Relaxed structures from a DFT study of gaseous Si(nPr)F2; name: difluoro(propyl)silicon

They can include metastable forms and fragments. An ion may have rearranged or come apart. Learned potentials proposed many of the starting structures.

The neutral form of Si(nPr)F2 (3 C, 2 F, 7 H and 1 Si atoms, doublet), relaxed in ωB97X-D3(BJ):
13
pbc="F F F"
Si 0.569 0.083 1.865
C -0.023 -1.209 -1.151
C -0.083 0.299 -0.913
C -0.566 0.671 0.495
H 0.688 -1.697 -0.462
H 0.3 -1.441 -2.178
H -1.008 -1.677 -0.993
H 0.912 0.741 -1.085
H -0.755 0.762 -1.656
H -0.625 1.767 0.623
H -1.577 0.273 0.688
F 2.048 0.623 1.542
F 0.12 0.805 3.227

The cation of Si(nPr)F2 (3 C, 2 F, 7 H and 1 Si atoms, charge +1, singlet), relaxed in ωB97X-D3(BJ):
13
pbc="F F F"
Si 0.687 1.036 0.76
C 0.475 -1.171 -0.109
C -0.657 -0.404 -0.802
C -0.973 0.855 0.055
H 1.433 -0.55 0.009
H 0.907 -1.995 -0.698
H 0.198 -1.563 0.883
H -0.35 -0.11 -1.816
H -1.541 -1.049 -0.893
H -1.323 1.726 -0.516
H -1.69 0.644 0.865
F 1.808 1.808 0.015
F 1.026 0.773 2.249

The anion of Si(nPr)F2 (3 C, 2 F, 7 H and 1 Si atoms, charge -1, singlet), relaxed in ωB97X-D3(BJ):
13
pbc="F F F"
Si -1.32 1.124 1.867
C 0.847 -0.68 -1.455
C 0.362 -0.39 -0.03
C -0.706 0.7 0.07
H 1.616 -1.475 -1.482
H 1.285 0.224 -1.915
H 0.01 -1.001 -2.1
H 1.224 -0.103 0.598
H -0.032 -1.319 0.419
H -1.599 0.418 -0.525
H -0.333 1.645 -0.374
F 0.215 1.328 2.551
F -1.569 -0.471 2.374

The neutral form of Si(nPr)F (3 C, 1 F, 7 H and 1 Si atoms, singlet), relaxed in ωB97X-D3(BJ):
12
pbc="F F F"
Si 0.142 -2.132 -0.408
C -0.518 0.746 1.213
C -0.518 0.645 -0.311
C 0.553 -0.332 -0.807
H -1.286 1.434 1.574
H 0.451 1.098 1.578
H -0.709 -0.231 1.672
H -0.364 1.638 -0.745
H -1.507 0.315 -0.651
H 1.546 -0.07 -0.42
H 0.645 -0.3 -1.905
F 1.567 -2.813 -0.79

The cation of Si(nPr)F (3 C, 1 F, 7 H and 1 Si atoms, charge +1, doublet), relaxed in ωB97X-D3(BJ):
12
pbc="F F F"
Si -1.629 0.726 -0.054
C 0.273 -0.595 1.111
C 0.693 -0.317 -0.333
C 0.067 1.007 -0.815
H -0.851 -0.652 1.234
H 0.581 -1.577 1.471
H 0.621 0.173 1.805
H 0.391 -1.137 -0.985
H 1.781 -0.231 -0.388
H -0.023 1.124 -1.898
H 0.525 1.892 -0.372
F -2.429 -0.413 -0.774

The anion of Si(nPr)F (3 C, 1 F, 7 H and 1 Si atoms, charge -1, doublet), relaxed in ωB97X-D3(BJ):
12
pbc="F F F"
Si 1.633 -2.19 -0.21
C -1.102 1.176 0.126
C -0.227 0.078 -0.487
C 0.471 -0.813 0.541
H -0.503 1.838 0.761
H -1.591 1.793 -0.638
H -1.885 0.739 0.757
H 0.533 0.537 -1.13
H -0.839 -0.549 -1.147
H -0.28 -1.318 1.168
H 1.068 -0.182 1.217
F 2.721 -1.109 -0.958
